Relaxed structures: Fd-3m LuIr2(111) on P6/mmm HfB2(10-11)

3 cells of LuIr2(111) on 5 of HfB2(10-11), with [11-2] along [10-1-2]; the film is strained by −0.6% and −3.1% in the plane and +1.8% along its normal. The learned potential PET-MAD placed the film on the substrate, for up to three pairs of terminations. DFT then relaxed up to 6 Å on each side of the interface, with the rest of the substrate held and the rest of the film rigid, and the same atoms of each slab alone.

The interface (60 B, 30 Hf, 36 Ir and 18 Lu atoms), relaxed in r2SCAN+rVV10:
144
Lattice="0 8.8179 0 -7.8319 -4.4089 0 0 0 38.4" pbc="T T F"
B -7.83 -2.134 7.011
B -4.697 -2.134 7.011
B -6.264 2.275 7.011
B -3.131 2.275 7.011
B -1.565 6.684 7.011
Hf -7.831 0.425 7.268
Hf -4.698 0.425 7.268
Hf -1.565 0.425 7.268
Hf -6.265 4.834 7.268
Hf -3.132 4.834 7.268
B -6.264 -1.507 7.491
B -3.131 -1.507 7.491
B -7.83 2.902 7.491
B -4.697 2.902 7.491
B -1.565 2.902 7.491
B -6.266 -0.364 9.021
B -3.133 -0.364 9.021
B -4.699 4.045 9.021
B -1.566 4.045 9.021
B 0 8.454 9.021
Hf -4.7 -2.281 9.407
Hf -6.266 2.128 9.407
Hf -3.133 2.128 9.407
Hf -0.001 2.128 9.407
Hf -1.567 6.537 9.407
B -4.7 0.213 9.706
B -1.567 0.213 9.706
B -6.266 4.622 9.706
B -3.134 4.622 9.706
B -0.001 4.622 9.706
B -6.265 -3.082 11.156
B -4.699 1.327 11.156
B -1.566 1.327 11.156
B -3.132 5.736 11.156
B 0 5.736 11.156
Hf -6.266 -0.593 11.507
Hf -3.133 -0.593 11.507
Hf -4.699 3.816 11.507
Hf -1.566 3.816 11.507
Hf 0 8.225 11.507
B -4.699 -2.526 11.856
B -6.266 1.883 11.856
B -3.133 1.883 11.856
B 0 1.883 11.856
B -1.566 6.292 11.856
B -4.699 -1.413 13.282
B -6.266 2.996 13.282
B -3.133 2.996 13.282
B 0 2.996 13.282
B -1.566 7.405 13.282
Hf -6.267 -3.338 13.635
Hf -7.831 1.072 13.641
Hf -4.702 1.071 13.631
Hf -1.563 1.071 13.634
Hf -3.129 5.48 13.631
B -6.27 -0.849 13.995
B -3.128 -0.85 13.985
B -7.83 3.553 13.993
B -4.699 3.558 13.985
B -1.56 3.56 13.995
B -0.002 0.25 15.425
B -6.27 0.268 15.442
B -3.135 0.256 15.404
B -4.701 4.663 15.408
B -1.566 4.676 15.444
Hf -7.829 -1.658 15.797
Hf -4.707 -1.674 15.781
Hf -6.265 2.739 15.791
Hf -3.125 2.736 15.784
Hf -1.567 7.151 15.789
B -4.697 0.825 16.114
B -1.541 0.815 16.113
B -6.286 5.226 16.112
B -3.129 5.231 16.117
B 0 5.236 16.169
B -6.284 -2.439 17.5
B -4.684 1.954 17.541
B -1.549 1.973 17.492
B -3.146 6.361 17.539
B 0 6.402 17.548
Hf -3.122 0.04 17.843
Hf -4.713 4.448 17.848
Hf 0 0.022 17.978
Hf -6.232 0.063 18.003
Hf -1.596 4.468 18.006
B -4.742 -1.881 18.159
B -6.232 2.521 18.229
B -3.083 2.529 18.171
B -1.598 6.924 18.246
B -7.829 -1.861 18.263
Ir -1.428 1.738 19.747
Ir -6.427 -2.699 19.768
Ir -3.823 6.08 19.849
Ir -4.02 1.658 19.866
Ir -6.599 1.713 20.236
Ir -7.82 -0.583 20.288
Ir -2.488 -0.573 20.309
Ir -5.307 3.831 20.329
Ir -1.28 6.078 20.28
Lu -5.16 -0.512 21.454
Lu -2.671 3.895 21.511
Lu -7.821 4.045 21.577
Ir -2.623 1.109 22.201
Ir -5.181 5.525 22.209
Ir -0.001 5.323 22.377
Lu -7.821 -1.919 22.803
Lu -5.238 2.453 22.837
Lu -2.592 6.871 22.841
Ir -3.928 0.304 24.341
Ir -1.277 0.299 24.302
Ir -6.528 4.717 24.323
Ir -3.891 4.69 24.337
Ir -5.207 -1.921 24.519
Ir -6.491 0.292 24.46
Ir -7.816 2.497 24.526
Ir -2.596 2.485 24.514
Ir -1.317 4.711 24.472
Lu -7.824 -1.904 26.049
Lu -5.214 2.505 26.049
Lu -2.603 6.914 26.049
Ir -5.214 -0.405 26.618
Ir -7.824 4.004 26.618
Ir -2.603 4.004 26.618
Lu -7.822 1.03 27.087
Lu -2.6 1.03 27.087
Lu -5.211 5.439 27.087
Ir -6.539 -1.226 28.709
Ir -3.876 -1.235 28.699
Ir -6.487 3.174 28.699
Ir -3.928 3.183 28.709
Ir -1.265 3.174 28.699
Ir -1.317 7.592 28.709
Ir -7.812 -3.439 28.933
Ir -5.201 0.97 28.933
Ir -2.591 5.379 28.933
Lu -7.818 1.011 30.264
Lu -2.597 1.012 30.264
Lu -5.207 5.42 30.264
Ir -7.825 -1.82 31.019
Ir -5.214 2.589 31.019
Ir -2.603 6.998 31.019
Lu -5.213 -0.397 31.447
Lu -7.824 4.012 31.447
Lu -2.603 4.011 31.447

The strained slab of Fd-3m LuIr2(111) alone (36 Ir and 18 Lu atoms), relaxed in r2SCAN+rVV10:
54
Lattice="0 8.8179 0 -7.8319 -4.4089 0 0 0 25.6" pbc="T T F"
Ir -6.547 -2.708 7.17
Ir -2.632 -0.52 7.188
Ir -6.526 1.712 7.182
Ir -3.933 1.706 7.168
Ir -1.306 1.714 7.175
Ir -5.245 3.889 7.185
Ir -0.016 3.889 7.185
Ir -3.917 6.124 7.181
Ir -1.324 6.114 7.172
Lu -5.245 -0.49 8.43
Lu -2.635 3.92 8.424
Lu -0.026 8.33 8.431
Ir -2.624 1.01 9.308
Ir -5.236 5.417 9.308
Ir -0.014 5.417 9.309
Lu -5.243 2.463 9.77
Lu -0.023 2.464 9.769
Lu -2.633 6.869 9.772
Ir -5.239 -1.929 11.434
Ir -6.535 0.246 11.411
Ir -1.314 0.246 11.407
Ir -3.957 0.257 11.405
Ir -2.631 2.479 11.437
Ir -6.566 4.666 11.41
Ir -3.922 4.656 11.405
Ir -1.345 4.666 11.412
Ir -0.021 6.89 11.43
Lu -5.243 2.441 13.052
Lu -0.021 2.441 13.052
Lu -2.632 6.85 13.052
Ir -5.243 -0.469 13.621
Ir -2.632 3.94 13.621
Ir -0.021 8.349 13.621
Lu -2.629 0.966 14.09
Lu -5.24 5.375 14.09
Lu -0.018 5.375 14.09
Ir -6.568 -1.29 15.712
Ir -3.905 -1.299 15.702
Ir -6.516 3.11 15.702
Ir -3.957 3.119 15.712
Ir -1.294 3.11 15.702
Ir -1.346 7.528 15.712
Ir -5.23 0.906 15.936
Ir -0.009 0.906 15.936
Ir -2.619 5.315 15.936
Lu -2.626 0.948 17.267
Lu -5.236 5.356 17.267
Lu -0.015 5.356 17.267
Ir -5.243 2.525 18.022
Ir -0.022 2.525 18.022
Ir -2.632 6.934 18.022
Lu -5.242 -0.461 18.45
Lu -2.632 3.947 18.45
Lu -0.021 8.357 18.45

The interface (60 B, 30 Hf, 36 Ir and 18 Lu atoms), relaxed in r2SCAN+rVV10:
144
Lattice="0 8.8179 0 -7.8319 -4.4089 0 0 0 38.4" pbc="T T F"
B -7.83 -2.134 7.056
B -4.697 -2.134 7.056
B -6.264 2.275 7.056
B -3.131 2.275 7.056
B -1.565 6.684 7.056
Hf -7.831 0.425 7.313
Hf -4.698 0.425 7.313
Hf -1.565 0.425 7.313
Hf -6.265 4.834 7.313
Hf -3.132 4.834 7.313
B -6.264 -1.507 7.536
B -3.131 -1.507 7.536
B -7.83 2.902 7.536
B -4.697 2.902 7.536
B -1.565 2.902 7.536
B -6.266 -0.364 9.066
B -3.133 -0.364 9.066
B -4.699 4.045 9.066
B -1.566 4.045 9.066
B 0 8.454 9.066
Hf -4.7 -2.281 9.452
Hf -6.266 2.128 9.452
Hf -3.133 2.128 9.452
Hf -0.001 2.128 9.452
Hf -1.567 6.537 9.452
B -4.7 0.213 9.752
B -1.567 0.213 9.752
B -6.266 4.622 9.752
B -3.134 4.622 9.752
B -0.001 4.622 9.752
B -6.265 -3.082 11.202
B -4.699 1.327 11.202
B -1.566 1.327 11.202
B -3.132 5.736 11.202
B 0 5.736 11.202
Hf -6.266 -0.593 11.553
Hf -3.133 -0.593 11.553
Hf -4.699 3.816 11.553
Hf -1.566 3.816 11.553
Hf 0 8.225 11.553
B -4.699 -2.526 11.902
B -6.266 1.883 11.902
B -3.133 1.883 11.902
B 0 1.883 11.902
B -1.566 6.292 11.902
B -4.699 -1.413 13.328
B -6.266 2.996 13.328
B -3.133 2.996 13.328
B 0 2.996 13.328
B -1.566 7.405 13.328
Hf -6.259 -3.341 13.689
Hf -7.827 1.069 13.679
Hf -4.698 1.074 13.697
Hf -1.569 1.068 13.679
Hf -3.138 5.477 13.69
B -6.254 -0.845 14.034
B -3.14 -0.846 14.034
B -7.82 3.564 14.025
B -4.697 3.556 14.05
B -1.572 3.563 14.026
B -6.263 0.266 15.486
B -3.139 0.266 15.486
B -0.001 0.253 15.47
B -4.701 4.667 15.503
B -1.568 4.661 15.471
Hf -7.828 -1.657 15.774
Hf -1.57 7.157 15.771
Hf -4.698 -1.657 15.852
Hf -6.266 2.754 15.851
Hf -3.131 2.751 15.853
B -7.823 0.83 16.165
B -4.698 0.839 16.223
B -1.572 0.828 16.164
B -6.255 5.227 16.203
B -3.141 5.228 16.201
B -6.272 -2.467 17.624
B -1.553 1.908 17.637
B -0.014 6.32 17.637
B -3.126 6.352 17.62
B -4.7 1.981 17.688
Hf -0.03 0.001 17.929
Hf -1.538 4.411 17.927
Hf -6.254 0.015 17.957
Hf -3.144 0.011 17.955
Hf -4.701 4.449 18.032
B 0.001 2.547 18.089
B -1.563 6.956 18.084
B -4.695 -1.927 18.421
B -6.325 2.503 18.37
B -3.07 2.504 18.369
Lu -6.956 -2.43 20.218
Lu -2.433 6.393 20.211
Lu -4.698 1.948 20.265
Ir -6.952 3.571 20.334
Ir -2.433 3.569 20.331
Ir -4.696 -0.814 20.405
Lu -7.416 0.575 21.117
Lu -1.981 0.583 21.131
Lu -4.688 4.849 21.478
Ir -0.776 2.778 22.477
Ir -0.768 7.171 22.462
Ir -5.98 -1.618 22.721
Ir -3.392 -1.601 22.71
Ir -7.347 -3.879 22.812
Ir -4.71 0.557 22.78
Ir -6.038 2.759 22.812
Ir -3.346 2.761 22.829
Ir -2.054 4.941 22.814
Lu -7.32 0.601 24.378
Lu -2.073 0.603 24.384
Lu -4.693 5.037 24.517
Ir -7.367 -2.278 24.849
Ir -2.029 6.545 24.847
Ir -4.698 2.081 24.909
Lu -4.694 -0.828 25.472
Lu -7.305 3.581 25.472
Lu -2.083 3.581 25.472
Ir -6 -3.026 27.075
Ir -7.292 -0.823 27.097
Ir -2.071 -0.823 27.097
Ir -5.99 1.396 27.091
Ir -3.389 1.383 27.075
Ir -0.768 1.396 27.091
Ir -4.681 3.586 27.097
Ir -3.379 5.805 27.091
Ir -0.778 5.792 27.075
Lu -4.692 -0.806 28.722
Lu -7.303 3.603 28.722
Lu -2.081 3.603 28.722
Ir -7.304 0.675 29.219
Ir -2.082 0.675 29.219
Ir -4.693 5.084 29.219
Lu -7.301 -2.267 30.021
Lu -4.691 2.142 30.021
Lu -2.08 6.551 30.021
Ir -5.973 -0.075 31.339
Ir -3.404 -0.075 31.338
Ir -0.752 -0.075 31.339
Ir -6.014 4.334 31.338
Ir -3.362 4.334 31.339
Ir -0.793 4.334 31.338
Ir -4.69 -2.261 31.365
Ir -7.3 2.148 31.365
Ir -2.079 2.148 31.365

The strained slab of Fd-3m LuIr2(111) alone (36 Ir and 18 Lu atoms), relaxed in r2SCAN+rVV10:
54
Lattice="0 8.8179 0 -7.8319 -4.4089 0 0 0 25.6" pbc="T T F"
Lu -7.313 -2.307 7.127
Lu -4.701 2.104 7.137
Lu -2.091 6.518 7.136
Ir -4.704 -0.878 7.579
Ir -7.313 3.526 7.579
Ir -2.082 3.531 7.58
Lu -7.317 0.685 8.337
Lu -2.094 0.691 8.342
Lu -4.704 5.098 8.339
Ir -7.313 -3.683 9.674
Ir -4.705 0.723 9.684
Ir -2.089 5.132 9.684
Ir -5.988 -1.481 9.847
Ir -3.379 2.93 9.842
Ir -0.767 7.34 9.85
Ir -3.433 -1.484 9.864
Ir -6.044 2.926 9.868
Ir -0.824 2.923 9.874
Lu -7.317 0.668 11.514
Lu -2.095 0.668 11.517
Lu -4.704 5.076 11.515
Ir -4.703 2.119 11.95
Ir -7.313 -2.293 11.951
Ir -2.096 6.527 11.951
Lu -4.706 -0.813 12.555
Lu -7.317 3.596 12.555
Lu -2.095 3.596 12.555
Ir -6.012 -3.011 14.158
Ir -7.304 -0.808 14.18
Ir -2.083 -0.808 14.18
Ir -6.002 1.411 14.174
Ir -3.401 1.398 14.158
Ir -0.78 1.411 14.174
Ir -4.694 3.6 14.18
Ir -3.391 5.82 14.174
Ir -0.79 5.807 14.158
Lu -4.704 -0.791 15.805
Lu -7.315 3.618 15.805
Lu -2.093 3.618 15.805
Ir -7.316 0.69 16.302
Ir -2.094 0.69 16.302
Ir -4.705 5.099 16.302
Lu -7.314 -2.252 17.104
Lu -4.703 2.157 17.104
Lu -2.092 6.566 17.104
Ir -4.702 -2.246 18.448
Ir -5.985 -0.06 18.422
Ir -3.416 -0.06 18.421
Ir -0.764 -0.06 18.422
Ir -7.312 2.163 18.448
Ir -2.091 2.163 18.448
Ir -6.026 4.349 18.421
Ir -3.374 4.349 18.422
Ir -0.805 4.349 18.421
